Relaxed surfaces of AgAlGeS4 (I-4)

Miller indices refer to the conventional cell with roughly a = 5.8 Å, c = 9.7 Å. A slab's termination, or an adsorbate's site, needn't be the most stable one. Unless it was free, the lattice is the bulk crystal's, which may come from another functional.

A (100) slab (4 Ag, 4 Al, 4 Ge and 16 S atoms), relaxed in r2SCAN:
28
Lattice="5.6374 0 0 0 9.7719 0 0 0 25.9019" pbc="T T F"
S 1.085 3.51 6.997
S 4.243 6.121 7.484
Al 0.125 4.665 8.478
Ag 2.677 2.98 8.693
Ge 3.143 6.916 9.107
S 1.358 6.102 9.942
S 4.038 8.688 10.009
S 4.447 3.776 10.175
S 1.344 1.128 10.275
Ge 0.005 2.427 11.476
Al 2.783 0.02 11.589
Ag 5.615 7.42 11.645
S 4.362 1.129 12.78
S 1.237 3.785 12.772
S 4.094 6.015 13.121
S 1.582 8.671 13.13
Ag 2.841 2.534 14.257
Al 0.035 4.906 14.313
Ge 2.814 7.313 14.426
S 1.475 6.014 15.627
S 4.009 8.662 15.727
S 4.418 3.802 15.893
S 1.461 1.217 15.96
Ge 5.313 2.03 16.795
Ag 0.142 7.866 17.209
Al 2.693 9.551 17.423
S 4.214 1.235 18.418
S 1.734 8.396 18.905

A (100) slab with CO added as an adsorbate (8 Ag, 8 Al, 1 C, 8 Ge, 1 O and 32 S atoms), relaxed in r2SCAN with the first 28 atoms held:
58
Lattice="-11.2748 0 0 -5.6374 -9.7719 0 0 0 25.9019" pbc="T T F"
S -10.19 -6.262 5.747
S -4.553 -6.262 5.747
S -12.67 -3.651 6.234
S -7.032 -3.651 6.234
Al -11.149 -5.107 7.228
Al -5.512 -5.107 7.228
Ag -14.236 -6.792 7.443
Ag -8.598 -6.792 7.443
Ge -8.132 -2.856 7.857
Ge -2.495 -2.856 7.857
S -9.917 -3.669 8.692
S -4.279 -3.669 8.692
S -7.236 -1.084 8.759
S -1.599 -1.084 8.759
S -12.465 -5.995 8.925
S -6.827 -5.995 8.925
S -15.568 -8.643 9.025
S -9.931 -8.643 9.025
Ge -11.27 -7.345 10.226
Ge -5.633 -7.345 10.226
Al -14.129 -9.752 10.339
Al -8.491 -9.752 10.339
Ag -11.297 -2.352 10.395
Ag -5.66 -2.352 10.395
S -12.551 -8.642 11.53
S -6.913 -8.642 11.53
S -10.038 -5.986 11.522
S -4.401 -5.986 11.522
S -12.828 -3.755 11.877
S -7.191 -3.758 11.863
S -9.684 -1.102 11.883
S -4.06 -1.1 11.873
Ag -8.451 -7.254 13.001
Ag -14.06 -7.228 13.01
Al -11.236 -4.854 13.058
Al -5.609 -4.859 13.055
Ge -2.852 -2.469 13.181
Ge -8.428 -2.436 13.188
S -9.786 -3.75 14.37
S -4.215 -3.723 14.392
S -7.197 -1.155 14.504
S -1.662 -1.133 14.495
S -9.872 -8.6 14.641
S -12.492 -5.951 14.644
S -6.859 -6.006 14.613
S -15.456 -8.587 14.667
Ge -5.973 -7.789 15.506
Ge -11.62 -7.749 15.519
Ag -11.115 -1.941 15.92
Al -8.558 -0.228 16.123
Al -3.02 -0.215 16.131
Ag -5.78 -2.396 16.523
S -7.091 -8.566 17.124
S -12.723 -8.524 17.147
C -7.125 -3.792 17.325
S -9.531 -1.361 17.624
S -3.995 -1.267 17.67
O -7.682 -4.552 17.944

A (100) slab (8 Ag, 8 Al, 8 Ge and 32 S atoms), relaxed in r2SCAN with the first 28 atoms held:
56
Lattice="-11.2748 0 0 -5.6374 -9.7719 0 0 0 25.9019" pbc="T T F"
S -10.19 -6.262 5.747
S -4.553 -6.262 5.747
S -12.67 -3.651 6.234
S -7.032 -3.651 6.234
Al -11.149 -5.107 7.228
Al -5.512 -5.107 7.228
Ag -14.236 -6.792 7.443
Ag -8.598 -6.792 7.443
Ge -8.132 -2.856 7.857
Ge -2.495 -2.856 7.857
S -9.917 -3.669 8.692
S -4.279 -3.669 8.692
S -7.236 -1.084 8.759
S -1.599 -1.084 8.759
S -12.465 -5.995 8.925
S -6.827 -5.995 8.925
S -15.568 -8.643 9.025
S -9.931 -8.643 9.025
Ge -11.27 -7.345 10.226
Ge -5.633 -7.345 10.226
Al -14.129 -9.752 10.339
Al -8.491 -9.752 10.339
Ag -11.297 -2.352 10.395
Ag -5.66 -2.352 10.395
S -12.551 -8.642 11.53
S -6.913 -8.642 11.53
S -10.038 -5.986 11.522
S -4.401 -5.986 11.522
S -12.821 -3.758 11.868
S -7.185 -3.757 11.868
S -9.695 -1.099 11.879
S -4.056 -1.1 11.879
Ag -14.07 -7.238 13.01
Ag -8.434 -7.24 13.009
Al -11.241 -4.866 13.062
Al -5.606 -4.866 13.059
Ge -8.463 -2.458 13.175
Ge -2.825 -2.46 13.173
S -9.803 -3.757 14.376
S -4.164 -3.76 14.373
S -7.267 -1.114 14.477
S -1.632 -1.11 14.474
S -12.494 -5.968 14.644
S -6.858 -5.968 14.642
S -15.454 -8.56 14.703
S -9.819 -8.56 14.702
Ge -11.602 -7.744 15.542
Ge -5.963 -7.743 15.54
Ag -5.491 -1.926 15.946
Ag -11.139 -1.915 15.954
Al -8.585 -0.221 16.17
Al -2.949 -0.219 16.169
S -12.699 -8.542 17.165
S -7.063 -8.539 17.162
S -9.55 -1.373 17.652
S -3.912 -1.371 17.65
